Relaxed structures from a DFT study of the coincidence interface of Rh(111) with N-terminated WC-type TaN(0001)

They can include metastable forms and reference structures, such as a clean host or a free molecule. Learned potentials proposed many of the starting structures, and made any amorphous part.

A slab (N52Rh62Ta39), relaxed in r2SCAN with the first 26 atoms held:
153
Lattice="10.7495 0 0 -5.3747 9.3093 0 0 0 29.6532" pbc="T T F"
Ta 4.548 0.239 22.211
Ta 7.442 0.955 22.211
Ta -0.413 1.671 22.211
Ta 2.481 2.387 22.211
Ta 5.375 3.103 22.211
Ta 8.269 3.819 22.211
Ta 0.413 4.535 22.211
Ta 3.308 5.251 22.211
Ta 6.202 5.967 22.211
Ta -1.654 6.684 22.211
Ta 1.24 7.4 22.211
Ta 4.134 8.116 22.211
Ta -3.721 8.832 22.211
N 9.096 0.477 23.653
N 1.24 1.193 23.653
N 4.134 1.91 23.653
N 7.028 2.626 23.653
N -0.827 3.342 23.653
N 2.067 4.058 23.653
N 4.961 4.774 23.653
N -2.894 5.49 23.653
N 0 6.206 23.653
N 2.894 6.922 23.653
N 5.788 7.638 23.653
N -2.067 8.354 23.653
N 0.827 9.071 23.653
Rh 0.19 0.825 6.954
Rh 2.878 0.819 6.982
Rh 5.574 0.809 6.977
Rh 8.252 0.816 6.953
Rh -1.138 3.142 6.966
Rh 6.904 3.144 6.97
Rh 1.551 3.152 6.961
Rh 4.232 3.164 6.972
Rh -2.489 5.491 6.965
Rh 0.209 5.477 6.96
Rh 2.89 5.48 6.957
Rh 5.569 5.488 6.956
Rh -3.835 7.814 6.953
Rh -1.142 7.798 6.961
Rh 1.545 7.795 6.96
Rh 4.224 7.808 6.959
Rh 4.221 0.047 9.124
Rh 6.911 0.036 9.116
Rh 9.6 0.044 9.112
Rh 1.541 0.056 9.118
Rh 0.205 2.371 9.103
Rh 2.887 2.37 9.12
Rh 5.561 2.37 9.113
Rh 8.249 2.365 9.096
Rh -1.137 4.698 9.09
Rh 1.558 4.704 9.12
Rh 4.236 4.708 9.118
Rh 6.914 4.713 9.096
Rh -2.494 7.04 9.102
Rh 0.205 7.027 9.121
Rh 2.895 7.032 9.128
Rh 5.566 7.044 9.115
Rh 8.261 3.921 11.239
Rh 1.563 1.615 11.319
Rh 4.226 1.579 11.317
Rh 6.91 1.553 11.28
Rh 9.612 1.606 11.269
Rh 0.228 3.94 11.267
Rh 2.941 3.942 11.307
Rh 5.59 3.908 11.278
Rh -1.172 6.253 11.261
Rh 1.564 6.26 11.3
Rh 4.238 6.282 11.309
Rh 6.886 6.28 11.274
Rh 0.178 8.542 11.306
Rh -2.529 8.6 11.311
Rh 2.893 8.571 11.302
Rh 5.547 8.622 11.304
Rh 8.347 0.782 13.447
Rh 6.965 3.067 13.395
Rh -1.115 3.193 13.39
Rh -2.548 5.461 13.39
Rh 0.153 5.538 13.444
Rh -1.34 7.816 13.448
Rh 5.553 0.695 13.484
Rh 0.29 0.963 13.489
Rh 4.303 3.013 13.498
Rh 1.628 3.267 13.467
Rh 5.568 5.406 13.477
Rh 2.965 5.558 13.504
Rh -4.052 7.797 13.476
Rh 1.574 7.796 13.549
N 9.108 0.447 15.238
N 1.212 1.182 15.234
N 4.149 1.945 15.214
N 2.875 6.929 15.156
N 5.787 7.646 15.232
N -2.033 8.341 15.237
N 0.858 9.07 15.203
N 7.04 2.681 15.318
N -0.863 3.338 15.328
N 2.018 4.051 15.259
N 4.969 4.791 15.265
N -2.858 5.466 15.324
N -0.01 6.177 15.295
Ta 4.559 0.258 16.374
Ta 7.441 0.957 16.406
Ta -0.421 1.647 16.41
Ta 2.48 2.377 16.379
Ta 5.353 3.112 16.418
Ta 0.419 4.526 16.44
Ta 3.291 5.258 16.406
Ta 6.201 5.991 16.405
Ta -1.641 6.701 16.425
Ta 1.254 7.395 16.41
Ta 4.124 8.094 16.385
Ta -3.704 8.829 16.376
Ta 8.268 3.82 16.467
N 9.094 0.47 17.894
N 1.245 1.185 17.885
N 4.129 1.913 17.884
N 7.021 2.628 17.918
N -0.825 3.334 17.925
N 2.065 4.058 17.899
N 4.948 4.781 17.899
N -2.893 5.5 17.92
N 0.01 6.215 17.914
N 2.89 6.918 17.882
N 5.791 7.633 17.889
N -2.057 8.363 17.891
N 0.832 9.08 17.882
Ta 4.549 0.241 19.295
Ta 7.442 0.955 19.306
Ta -0.412 1.666 19.308
Ta 2.48 2.386 19.297
Ta 5.371 3.105 19.309
Ta 8.268 3.82 19.324
Ta 0.415 4.535 19.317
Ta 3.306 5.252 19.306
Ta 6.2 5.971 19.309
Ta -1.651 6.69 19.312
Ta 1.242 7.403 19.306
Ta 4.135 8.115 19.296
Ta -3.72 8.832 19.296
N 9.096 0.474 20.696
N 1.243 1.191 20.694
N 4.132 1.908 20.693
N 7.025 2.624 20.702
N -0.825 3.338 20.704
N 2.069 4.055 20.698
N 4.96 4.775 20.699
N -2.895 5.494 20.704
N 0.002 6.209 20.702
N 2.896 6.924 20.696
N 5.788 7.641 20.694
N -2.067 8.36 20.694
N 0.825 9.072 20.695

A slab (N52Rh62Ta39), relaxed in r2SCAN with the first 26 atoms held:
153
Lattice="10.7495 0 0 -5.3747 9.3093 0 0 0 29.6532" pbc="T T F"
Ta 4.548 0.239 22.211
Ta 7.442 0.955 22.211
Ta -0.413 1.671 22.211
Ta 2.481 2.387 22.211
Ta 5.375 3.103 22.211
Ta 8.269 3.819 22.211
Ta 0.413 4.535 22.211
Ta 3.308 5.251 22.211
Ta 6.202 5.967 22.211
Ta -1.654 6.684 22.211
Ta 1.24 7.4 22.211
Ta 4.134 8.116 22.211
Ta -3.721 8.832 22.211
N 9.096 0.477 23.653
N 1.24 1.193 23.653
N 4.134 1.91 23.653
N 7.028 2.626 23.653
N -0.827 3.342 23.653
N 2.067 4.058 23.653
N 4.961 4.774 23.653
N -2.894 5.49 23.653
N 0 6.206 23.653
N 2.894 6.922 23.653
N 5.788 7.638 23.653
N -2.067 8.354 23.653
N 0.827 9.071 23.653
Rh 0.002 1.054 6.948
Rh 0.022 5.704 6.949
Rh -4.02 8.049 6.948
Rh -1.329 8.038 6.946
Rh 1.36 8.028 6.945
Rh 8.066 1.043 6.955
Rh 2.694 1.064 6.963
Rh 5.379 1.05 6.954
Rh -1.329 3.368 6.959
Rh 1.351 3.378 6.963
Rh 4.057 3.391 6.974
Rh 6.719 3.376 6.969
Rh -2.676 5.72 6.958
Rh 2.712 5.725 6.971
Rh 5.394 5.723 6.961
Rh 4.045 8.043 6.952
Rh 1.354 0.294 9.118
Rh 4.035 0.287 9.108
Rh 6.724 0.275 9.107
Rh 9.409 0.289 9.123
Rh 0.02 2.603 9.104
Rh 2.706 2.609 9.107
Rh 5.382 2.599 9.123
Rh 8.065 2.588 9.102
Rh -1.325 4.923 9.077
Rh 1.374 4.933 9.108
Rh 4.058 4.947 9.12
Rh 6.731 4.937 9.104
Rh -2.678 7.269 9.086
Rh 0.022 7.257 9.091
Rh 2.709 7.276 9.12
Rh 5.387 7.284 9.122
Rh 8.09 4.119 11.247
Rh -1.348 6.479 11.232
Rh 4.025 1.832 11.312
Rh 6.721 1.781 11.294
Rh 9.428 1.837 11.3
Rh 1.387 1.864 11.316
Rh 5.421 4.138 11.292
Rh 0.043 4.17 11.259
Rh 2.757 4.196 11.297
Rh 1.381 6.508 11.277
Rh 4.071 6.542 11.304
Rh 6.727 6.492 11.271
Rh -2.716 8.83 11.276
Rh -0.032 8.804 11.277
Rh 2.682 8.847 11.311
Rh 5.367 8.87 11.301
Rh 6.839 3.197 13.403
Rh -1.251 3.389 13.405
Rh -2.681 5.645 13.383
Rh 0.004 5.763 13.4
Rh -1.499 8.012 13.386
Rh 5.162 0.942 13.516
Rh 0.191 1.161 13.505
Rh 4.148 3.309 13.503
Rh 1.469 3.523 13.45
Rh 5.44 5.608 13.486
Rh 2.8 5.883 13.503
Rh -4.16 7.994 13.476
Rh 1.255 8.085 13.466
Rh 3.914 8.413 13.589
N 9.094 0.387 15.199
N 1.203 1.187 15.221
N 4.167 1.923 15.162
N 2.871 6.903 15.234
N 0.851 9.11 15.18
N 7.042 2.603 15.26
N -0.849 3.342 15.314
N 1.998 4.05 15.279
N 4.958 4.799 15.254
N -2.863 5.488 15.322
N -0.029 6.158 15.32
N 5.819 7.633 15.266
N -2.035 8.335 15.264
Ta 4.567 0.249 16.379
Ta 7.459 0.935 16.39
Ta -0.427 1.638 16.389
Ta 2.489 2.368 16.366
Ta 5.359 3.113 16.396
Ta 8.238 3.801 16.418
Ta 3.292 5.24 16.417
Ta 6.201 5.975 16.429
Ta -1.651 6.702 16.442
Ta 1.235 7.405 16.405
Ta 4.135 8.096 16.422
Ta -3.705 8.841 16.388
Ta 0.408 4.517 16.453
N 9.1 0.463 17.891
N 1.243 1.186 17.881
N 4.133 1.913 17.87
N 7.021 2.629 17.898
N -0.833 3.326 17.914
N 2.064 4.051 17.902
N 4.947 4.777 17.901
N -2.903 5.491 17.919
N 0.003 6.21 17.918
N 2.884 6.919 17.895
N 5.789 7.634 17.904
N -2.06 8.363 17.9
N 0.83 9.072 17.88
Ta 4.549 0.241 19.295
Ta 7.44 0.953 19.297
Ta -0.414 1.665 19.303
Ta 2.48 2.384 19.292
Ta 5.371 3.101 19.3
Ta 8.264 3.815 19.311
Ta 0.412 4.53 19.317
Ta 3.304 5.249 19.309
Ta 6.198 5.967 19.314
Ta -1.654 6.686 19.316
Ta 1.239 7.4 19.307
Ta 4.133 8.113 19.31
Ta -3.72 8.832 19.302
N 9.094 0.476 20.696
N 1.241 1.192 20.693
N 4.132 1.908 20.691
N 7.025 2.621 20.696
N -0.829 3.336 20.7
N 2.068 4.051 20.698
N 4.959 4.77 20.699
N -2.895 5.488 20.703
N 0 6.206 20.703
N 2.892 6.92 20.7
N 5.789 7.64 20.7
N -2.066 8.359 20.696
N 0.827 9.073 20.694

A slab (N52Rh63Ta39), relaxed in r2SCAN with the first 26 atoms held:
154
Lattice="10.7495 0 0 -5.3747 9.3093 0 0 0 29.6532" pbc="T T F"
Ta 4.539 0.24 22.211
Ta 7.433 0.956 22.211
Ta -0.423 1.672 22.211
Ta 2.471 2.388 22.211
Ta 5.366 3.104 22.211
Ta 8.26 3.82 22.211
Ta 0.404 4.536 22.211
Ta 3.298 5.252 22.211
Ta 6.192 5.968 22.211
Ta -1.663 6.685 22.211
Ta 1.231 7.401 22.211
Ta 4.125 8.117 22.211
Ta -3.73 8.833 22.211
N 9.087 0.478 23.653
N 1.231 1.194 23.653
N 4.125 1.911 23.653
N 7.019 2.627 23.653
N -0.836 3.343 23.653
N 2.058 4.059 23.653
N 4.952 4.775 23.653
N -2.903 5.491 23.653
N -0.009 6.207 23.653
N 2.885 6.923 23.653
N 5.779 7.639 23.653
N -2.076 8.355 23.653
N 0.818 9.072 23.653
Rh 0.234 0.685 6.934
Rh 2.928 0.687 6.941
Rh 5.61 0.681 6.937
Rh 8.297 0.678 6.939
Rh -1.094 3.007 6.945
Rh 1.593 3.014 6.937
Rh 4.273 3.021 6.935
Rh 6.947 3.011 6.945
Rh 0.251 5.342 6.94
Rh 2.932 5.346 6.938
Rh -2.444 5.354 6.946
Rh 5.61 5.35 6.939
Rh -3.793 7.676 6.936
Rh -1.099 7.664 6.935
Rh 1.586 7.663 6.939
Rh 4.265 7.67 6.938
Rh 0.249 2.232 9.08
Rh 2.929 2.231 9.095
Rh 5.605 2.235 9.081
Rh 8.293 2.233 9.075
Rh -1.094 4.562 9.078
Rh 1.593 4.563 9.099
Rh 4.272 4.568 9.098
Rh 6.958 4.577 9.077
Rh -2.445 6.905 9.082
Rh 0.241 6.892 9.1
Rh 2.927 6.894 9.107
Rh 5.613 6.903 9.096
Rh -3.784 9.224 9.094
Rh -1.111 9.223 9.095
Rh 1.576 9.214 9.097
Rh 4.269 9.219 9.097
Rh 9.655 1.485 11.248
Rh 8.3 3.791 11.225
Rh 4.271 1.44 11.292
Rh 6.952 1.439 11.252
Rh 1.605 1.473 11.285
Rh 0.263 3.797 11.255
Rh 2.966 3.784 11.278
Rh 5.626 3.773 11.252
Rh -1.127 6.116 11.256
Rh 1.586 6.112 11.267
Rh 4.271 6.123 11.267
Rh 6.938 6.138 11.254
Rh 0.217 8.412 11.281
Rh 2.923 8.444 11.27
Rh -2.463 8.458 11.293
Rh 5.6 8.483 11.276
Rh 8.359 0.711 13.45
Rh 6.985 2.969 13.38
Rh -1.084 3.068 13.38
Rh -2.513 5.34 13.382
Rh 5.642 0.585 13.465
Rh 0.318 0.811 13.451
Rh 4.331 2.887 13.465
Rh 1.659 3.079 13.471
Rh 2.951 5.336 13.479
Rh 5.598 5.288 13.46
Rh 0.188 5.382 13.465
Rh 1.578 7.641 13.491
Rh -3.887 7.716 13.468
Rh -1.254 7.678 13.476
Rh 4.265 7.701 13.496
N 1.199 1.179 15.22
N 4.136 1.944 15.223
N 2.04 4.051 15.218
N 2.887 6.926 15.157
N 5.792 7.615 15.212
N -2.043 8.327 15.215
N 0.831 9.099 15.233
N 9.065 0.488 15.281
N 7.033 2.669 15.322
N -0.878 3.32 15.318
N 4.973 4.783 15.27
N -2.859 5.454 15.316
N -0.001 6.186 15.268
Ta 4.534 0.248 16.374
Ta 7.42 0.953 16.424
Ta -0.414 1.647 16.418
Ta 2.466 2.376 16.376
Ta 5.349 3.111 16.417
Ta 0.417 4.522 16.415
Ta 3.294 5.259 16.403
Ta 6.203 5.979 16.415
Ta -1.643 6.696 16.416
Ta 1.244 7.403 16.407
Ta 4.125 8.103 16.406
Ta -3.714 8.825 16.371
Ta 8.264 3.819 16.466
N 9.09 0.461 17.904
N 1.236 1.183 17.885
N 4.117 1.911 17.886
N 7.013 2.625 17.921
N -0.827 3.335 17.919
N 2.056 4.058 17.886
N 4.941 4.78 17.9
N -2.897 5.497 17.918
N 0.006 6.214 17.901
N 2.888 6.921 17.877
N 5.784 7.633 17.885
N -2.068 8.36 17.884
N 0.822 9.073 17.891
Ta 4.54 0.24 19.295
Ta 7.434 0.952 19.312
Ta -0.418 1.666 19.309
Ta 2.472 2.386 19.295
Ta 5.362 3.103 19.309
Ta 8.262 3.819 19.322
Ta 0.409 4.535 19.31
Ta 3.298 5.251 19.303
Ta 6.193 5.969 19.309
Ta -1.658 6.688 19.308
Ta 1.234 7.401 19.304
Ta 4.128 8.113 19.304
Ta -3.727 8.831 19.294
N 9.088 0.475 20.699
N 1.236 1.191 20.693
N 4.123 1.908 20.693
N 7.017 2.625 20.703
N -0.832 3.34 20.702
N 2.06 4.056 20.695
N 4.951 4.775 20.698
N -2.901 5.494 20.702
N -0.006 6.208 20.698
N 2.886 6.922 20.697
N 5.782 7.64 20.695
N -2.075 8.358 20.693
N 0.816 9.071 20.696

A slab (N52Rh63Ta39), relaxed in r2SCAN with the first 26 atoms held:
154
Lattice="10.7495 0 0 -5.3747 9.3093 0 0 0 29.6532" pbc="T T F"
Ta 9.093 0.481 22.211
Ta 1.238 1.197 22.211
Ta 4.132 1.914 22.211
Ta 7.026 2.63 22.211
Ta -0.829 3.346 22.211
Ta 2.065 4.062 22.211
Ta 4.959 4.778 22.211
Ta -2.897 5.494 22.211
Ta -0.002 6.21 22.211
Ta 2.892 6.926 22.211
Ta 5.786 7.642 22.211
Ta -2.07 8.358 22.211
Ta 0.824 9.075 22.211
N 4.545 0.243 23.653
N 7.439 0.959 23.653
N -0.416 1.675 23.653
N 2.478 2.391 23.653
N 5.372 3.107 23.653
N 8.266 3.823 23.653
N 0.411 4.539 23.653
N 3.305 5.255 23.653
N 6.199 5.971 23.653
N -1.656 6.688 23.653
N 1.238 7.404 23.653
N 4.132 8.12 23.653
N -3.723 8.836 23.653
Rh -0.371 1.264 6.915
Rh 2.321 1.266 6.92
Rh 5 1.265 6.921
Rh 7.683 1.263 6.914
Rh -1.723 3.59 6.926
Rh 0.973 3.587 6.921
Rh 3.656 3.589 6.922
Rh 6.336 3.594 6.918
Rh -3.072 5.914 6.948
Rh -0.368 5.909 6.949
Rh 2.312 5.907 6.919
Rh 4.996 5.914 6.922
Rh -4.403 8.247 6.929
Rh 0.97 8.237 6.927
Rh 3.656 8.238 6.916
Rh -1.716 8.252 6.949
Rh 9.032 0.485 9.044
Rh 0.979 0.493 9.069
Rh 3.66 0.49 9.088
Rh 6.338 0.478 9.069
Rh -0.376 2.822 9.07
Rh 2.321 2.82 9.085
Rh 4.99 2.815 9.082
Rh 7.677 2.817 9.066
Rh -1.722 5.144 9.091
Rh 0.971 5.135 9.088
Rh 3.658 5.13 9.085
Rh 6.338 5.142 9.086
Rh -3.058 7.47 9.094
Rh -0.374 7.462 9.092
Rh 2.314 7.455 9.071
Rh 5.008 7.465 9.073
Rh 6.319 2.013 11.234
Rh 9.014 2.036 11.221
Rh 0.966 2.073 11.238
Rh 3.69 6.678 11.24
Rh 2.326 9.001 11.222
Rh 5.013 9.038 11.223
Rh 3.646 2.053 11.281
Rh 4.993 4.343 11.274
Rh -0.388 4.366 11.259
Rh 2.334 4.368 11.281
Rh 7.651 4.356 11.258
Rh -1.72 6.689 11.271
Rh 0.994 6.662 11.269
Rh 6.347 6.701 11.26
Rh -0.365 9.007 11.257
Rh -3.048 9.055 11.265
Rh 7.659 1.197 13.373
Rh -0.4 1.331 13.375
Rh 2.293 1.45 13.439
Rh 6.208 3.468 13.422
Rh -1.853 3.585 13.429
Rh 2.49 5.853 13.44
Rh 1.052 8.123 13.443
Rh 3.743 8.243 13.377
Rh -4.332 8.37 13.448
Rh 4.965 1.164 13.475
Rh 0.915 3.683 13.468
Rh -0.427 5.904 13.491
Rh 5.097 5.909 13.474
Rh -3.077 5.952 13.472
Rh -1.681 8.219 13.458
N 4.543 0.258 15.223
N 2.46 2.355 15.222
N 5.403 3.117 15.222
N 0.407 4.528 15.224
N 3.271 5.286 15.212
N 6.187 5.97 15.202
N -1.651 6.683 15.167
N 7.464 0.982 15.317
N -0.423 1.637 15.317
N 8.304 3.813 15.293
N 1.218 7.443 15.287
N 4.089 8.14 15.312
N -3.755 8.808 15.283
Ta 1.249 1.181 16.418
Ta 4.13 1.926 16.378
Ta 7.026 2.654 16.419
Ta -0.813 3.344 16.423
Ta 2.069 4.052 16.374
Ta 4.942 4.78 16.373
Ta -2.895 5.505 16.405
Ta -0.016 6.21 16.411
Ta 2.865 6.919 16.418
Ta 5.77 7.623 16.414
Ta -2.069 8.349 16.406
Ta 0.808 9.094 16.418
Ta 9.087 0.481 16.454
N 4.544 0.246 17.888
N 7.434 0.967 17.918
N -0.411 1.671 17.919
N 2.485 2.388 17.886
N 5.367 3.119 17.886
N 8.265 3.837 17.906
N 0.409 4.534 17.89
N 3.294 5.25 17.884
N 6.191 5.974 17.884
N -1.66 6.688 17.879
N 1.222 7.399 17.906
N 4.122 8.114 17.916
N -3.717 8.828 17.902
Ta 9.09 0.481 19.32
Ta 1.24 1.196 19.309
Ta 4.13 1.916 19.295
Ta 7.022 2.636 19.309
Ta -0.83 3.347 19.311
Ta 2.063 4.06 19.295
Ta 4.954 4.779 19.294
Ta -2.901 5.496 19.304
Ta -0.006 6.209 19.305
Ta 2.885 6.923 19.309
Ta 5.783 7.64 19.308
Ta -2.071 8.359 19.304
Ta 0.819 9.076 19.31
N 4.542 0.246 20.696
N 7.435 0.961 20.702
N -0.414 1.676 20.702
N 2.479 2.393 20.693
N 5.367 3.11 20.693
N 8.265 3.826 20.699
N 0.413 4.539 20.696
N 3.303 5.252 20.693
N 6.195 5.969 20.695
N -1.659 6.688 20.696
N 1.234 7.403 20.699
N 4.129 8.116 20.702
N -3.724 8.834 20.698

A slab (N52Rh64Ta39), relaxed in r2SCAN with the first 26 atoms held:
155
Lattice="10.7495 0 0 -5.3747 9.3093 0 0 0 29.6532" pbc="T T F"
Ta 4.538 0.246 22.211
Ta 7.432 0.962 22.211
Ta -0.423 1.678 22.211
Ta 2.471 2.394 22.211
Ta 5.365 3.11 22.211
Ta 8.259 3.826 22.211
Ta 0.404 4.542 22.211
Ta 3.298 5.259 22.211
Ta 6.192 5.975 22.211
Ta -1.663 6.691 22.211
Ta 1.231 7.407 22.211
Ta 4.125 8.123 22.211
Ta -3.731 8.839 22.211
N 9.086 0.485 23.653
N 1.231 1.201 23.653
N 4.125 1.917 23.653
N 7.019 2.633 23.653
N -0.836 3.349 23.653
N 2.058 4.065 23.653
N 4.952 4.781 23.653
N -2.904 5.497 23.653
N -0.01 6.213 23.653
N 2.885 6.929 23.653
N 5.779 7.646 23.653
N -2.077 8.362 23.653
N 0.817 9.078 23.653
Rh 1.757 0.659 6.904
Rh 4.441 0.662 6.908
Rh 7.121 0.669 6.908
Rh 9.809 0.671 6.903
Rh 0.405 2.991 6.906
Rh 3.093 2.983 6.909
Rh 5.774 2.987 6.908
Rh 8.458 2.993 6.909
Rh -0.94 5.317 6.906
Rh 1.747 5.319 6.906
Rh 4.429 5.314 6.903
Rh 7.114 5.313 6.904
Rh -2.277 7.642 6.903
Rh 5.779 7.646 6.893
Rh 0.41 7.651 6.909
Rh 3.091 7.656 6.904
Rh -3.628 6.866 9.039
Rh 4.432 6.872 9.039
Rh -4.967 9.199 9.039
Rh -0.945 2.223 9.056
Rh 1.75 2.212 9.061
Rh 4.432 2.21 9.076
Rh 7.119 2.22 9.076
Rh -2.288 4.542 9.061
Rh 0.404 4.542 9.052
Rh 3.087 4.534 9.056
Rh 5.772 4.536 9.062
Rh -0.93 6.871 9.056
Rh 1.749 6.874 9.061
Rh -2.275 9.195 9.062
Rh 0.41 9.197 9.076
Rh 3.089 9.206 9.062
Rh 0.37 1.435 11.216
Rh 3.079 1.424 11.25
Rh 5.779 1.439 11.237
Rh 8.442 1.452 11.245
Rh 1.737 3.732 11.229
Rh 4.436 3.739 11.245
Rh -0.965 3.793 11.229
Rh 7.115 3.785 11.25
Rh -2.27 6.125 11.216
Rh 0.439 6.102 11.229
Rh 3.112 6.067 11.216
Rh 5.783 6.094 11.21
Rh -3.629 8.425 11.21
Rh -0.917 8.436 11.245
Rh 1.767 8.419 11.25
Rh 4.433 8.418 11.21
Rh 9.732 0.64 13.4
Rh 1.651 0.671 13.409
Rh 0.272 2.993 13.395
Rh 1.812 5.203 13.395
Rh 4.494 5.263 13.4
Rh -0.873 5.431 13.395
Rh 7.177 5.398 13.409
Rh 3.133 7.558 13.409
Rh 5.779 7.646 13.365
Rh -2.265 7.724 13.4
Rh 7.103 0.626 13.464
Rh 4.412 0.699 13.464
Rh 3.016 2.924 13.521
Rh 5.821 2.993 13.464
Rh 8.446 3.09 13.521
Rh 0.5 7.614 13.521
N 4.113 1.926 15.175
N 7.033 2.639 15.175
N -0.829 3.29 15.197
N 2.106 4.101 15.197
N -0.064 6.237 15.197
N 0.816 9.063 15.175
N 9.144 0.477 15.281
N 1.261 1.158 15.292
N 4.929 4.835 15.281
N -2.956 5.492 15.292
N 2.906 6.977 15.292
N 5.779 7.646 15.328
N -2.112 8.315 15.281
Ta 4.543 0.244 16.388
Ta 7.432 0.967 16.388
Ta -0.403 1.693 16.421
Ta 2.482 2.408 16.406
Ta 5.361 3.107 16.388
Ta 8.265 3.81 16.406
Ta 0.404 4.542 16.368
Ta 3.275 5.268 16.421
Ta 6.181 5.96 16.435
Ta -1.66 6.666 16.421
Ta 1.213 7.41 16.406
Ta 4.118 8.14 16.435
Ta -3.712 8.836 16.435
N 9.081 0.491 17.904
N 1.248 1.21 17.91
N 4.131 1.921 17.874
N 7.02 2.625 17.874
N -0.829 3.348 17.885
N 2.055 4.072 17.885
N 4.948 4.773 17.904
N -2.904 5.478 17.91
N -0.014 6.207 17.885
N 2.868 6.94 17.91
N 5.779 7.646 17.924
N -2.068 8.363 17.904
N 0.81 9.081 17.874
Ta 4.54 0.247 19.299
Ta 7.43 0.962 19.299
Ta -0.421 1.681 19.307
Ta 2.474 2.397 19.303
Ta 5.366 3.108 19.299
Ta 8.26 3.823 19.303
Ta 0.404 4.542 19.293
Ta 3.294 5.259 19.307
Ta 6.191 5.971 19.315
Ta -1.662 6.687 19.307
Ta 1.227 7.408 19.303
Ta 4.122 8.126 19.315
Ta -3.727 8.841 19.315
N 9.085 0.488 20.698
N 1.233 1.203 20.699
N 4.127 1.917 20.694
N 7.018 2.631 20.694
N -0.835 3.351 20.694
N 2.055 4.066 20.694
N 4.949 4.778 20.698
N -2.903 5.494 20.699
N -0.009 6.211 20.694
N 2.881 6.93 20.699
N 5.779 7.646 20.703
N -2.073 8.361 20.698
N 0.816 9.079 20.694

A slab (N52Rh64Ta39), relaxed in r2SCAN with the first 26 atoms held:
155
Lattice="10.7495 0 0 -5.3747 9.3093 0 0 0 29.6532" pbc="T T F"
Ta 4.54 0.238 22.211
Ta 7.434 0.954 22.211
Ta -0.422 1.67 22.211
Ta 2.473 2.386 22.211
Ta 5.367 3.103 22.211
Ta 8.261 3.819 22.211
Ta 0.405 4.535 22.211
Ta 3.299 5.251 22.211
Ta 6.194 5.967 22.211
Ta -1.662 6.683 22.211
Ta 1.232 7.399 22.211
Ta 4.126 8.115 22.211
Ta -3.729 8.831 22.211
N 9.088 0.477 23.653
N 1.232 1.193 23.653
N 4.126 1.909 23.653
N 7.02 2.625 23.653
N -0.835 3.341 23.653
N 2.059 4.057 23.653
N 4.953 4.773 23.653
N -2.902 5.49 23.653
N -0.008 6.206 23.653
N 2.886 6.922 23.653
N 5.78 7.638 23.653
N -2.075 8.354 23.653
N 0.819 9.07 23.653
Rh 0.764 1.769 6.905
Rh 3.448 1.766 6.905
Rh 6.144 1.77 6.909
Rh 8.832 1.773 6.908
Rh -0.573 4.11 6.907
Rh 2.114 4.1 6.894
Rh 4.807 4.095 6.904
Rh 7.495 4.104 6.911
Rh -1.918 6.431 6.909
Rh 0.769 6.433 6.904
Rh 3.465 6.422 6.906
Rh 6.151 6.424 6.91
Rh -3.265 8.749 6.909
Rh 4.802 8.746 6.911
Rh -0.582 8.754 6.91
Rh 2.114 8.754 6.907
Rh 0.767 3.326 9.043
Rh 3.456 3.32 9.038
Rh 2.116 5.654 9.041
Rh 2.106 0.989 9.061
Rh 4.796 0.995 9.062
Rh 7.488 0.996 9.053
Rh 10.171 0.988 9.057
Rh -1.914 3.327 9.065
Rh 6.154 3.324 9.058
Rh 4.809 5.648 9.061
Rh -3.255 5.65 9.077
Rh -0.576 5.659 9.066
Rh -1.921 7.983 9.077
Rh 0.763 7.985 9.057
Rh 3.46 7.975 9.061
Rh 6.141 7.972 9.076
Rh 0.771 0.19 11.244
Rh 8.822 0.19 11.229
Rh 6.119 0.251 11.23
Rh -0.551 2.522 11.221
Rh 2.118 2.544 11.209
Rh 4.813 2.578 11.216
Rh 7.524 2.558 11.232
Rh 0.767 4.873 11.215
Rh 3.452 4.877 11.209
Rh 6.163 4.888 11.245
Rh -3.262 7.201 11.238
Rh -0.599 7.216 11.247
Rh 2.078 7.201 11.216
Rh 3.451 0.237 11.251
Rh -1.899 4.874 11.25
Rh 4.787 7.185 11.25
Rh 0.829 1.706 13.394
Rh 8.901 1.662 13.402
Rh 3.508 1.842 13.403
Rh 6.214 1.894 13.404
Rh -0.533 4.01 13.424
Rh 2.11 4.092 13.366
Rh 4.807 4.173 13.397
Rh 0.692 6.408 13.413
Rh 3.351 6.43 13.403
Rh 1.99 8.765 13.387
Rh 7.575 4.088 13.51
Rh -1.936 6.394 13.459
Rh 6.112 6.459 13.467
Rh -3.218 8.749 13.467
Rh 4.715 8.68 13.522
Rh -0.583 8.855 13.528
N 9.143 0.513 15.198
N 6.965 2.638 15.209
N -2.9 5.476 15.171
N 5.775 7.65 15.18
N -2.059 8.363 15.178
N 0.824 9.015 15.192
N 1.214 1.254 15.282
N 4.079 1.91 15.297
N -0.812 3.387 15.287
N 2.071 4.061 15.328
N 4.922 4.726 15.287
N 0.047 6.2 15.273
N 2.928 6.878 15.291
Ta 4.547 0.223 16.407
Ta 7.439 0.951 16.37
Ta -0.442 1.683 16.424
Ta 2.463 2.373 16.437
Ta 5.375 3.079 16.425
Ta 8.246 3.821 16.405
Ta 0.402 4.554 16.43
Ta 3.32 5.252 16.438
Ta 6.204 5.965 16.388
Ta -1.661 6.689 16.389
Ta 1.254 7.413 16.416
Ta 4.141 8.13 16.407
Ta -3.73 8.832 16.388
N 9.087 0.484 17.886
N 1.231 1.188 17.905
N 4.128 1.89 17.911
N 7.019 2.619 17.887
N -0.85 3.352 17.908
N 2.06 4.059 17.924
N 4.965 4.776 17.906
N -2.907 5.494 17.873
N -0.011 6.212 17.901
N 2.905 6.931 17.909
N 5.79 7.644 17.875
N -2.073 8.347 17.874
N 0.829 9.068 17.883
Ta 4.543 0.235 19.303
Ta 7.436 0.954 19.293
Ta -0.423 1.672 19.308
Ta 2.474 2.383 19.316
Ta 5.37 3.099 19.309
Ta 8.259 3.82 19.303
Ta 0.404 4.538 19.314
Ta 3.305 5.253 19.316
Ta 6.197 5.969 19.3
Ta -1.662 6.684 19.299
Ta 1.236 7.402 19.306
Ta 4.131 8.118 19.303
Ta -3.726 8.83 19.3
N 9.087 0.478 20.694
N 1.231 1.191 20.699
N 4.129 1.906 20.7
N 7.023 2.623 20.694
N -0.837 3.343 20.699
N 2.06 4.058 20.704
N 4.958 4.774 20.699
N -2.902 5.491 20.694
N -0.008 6.209 20.698
N 2.89 6.925 20.699
N 5.783 7.639 20.695
N -2.075 8.352 20.695
N 0.822 9.071 20.694
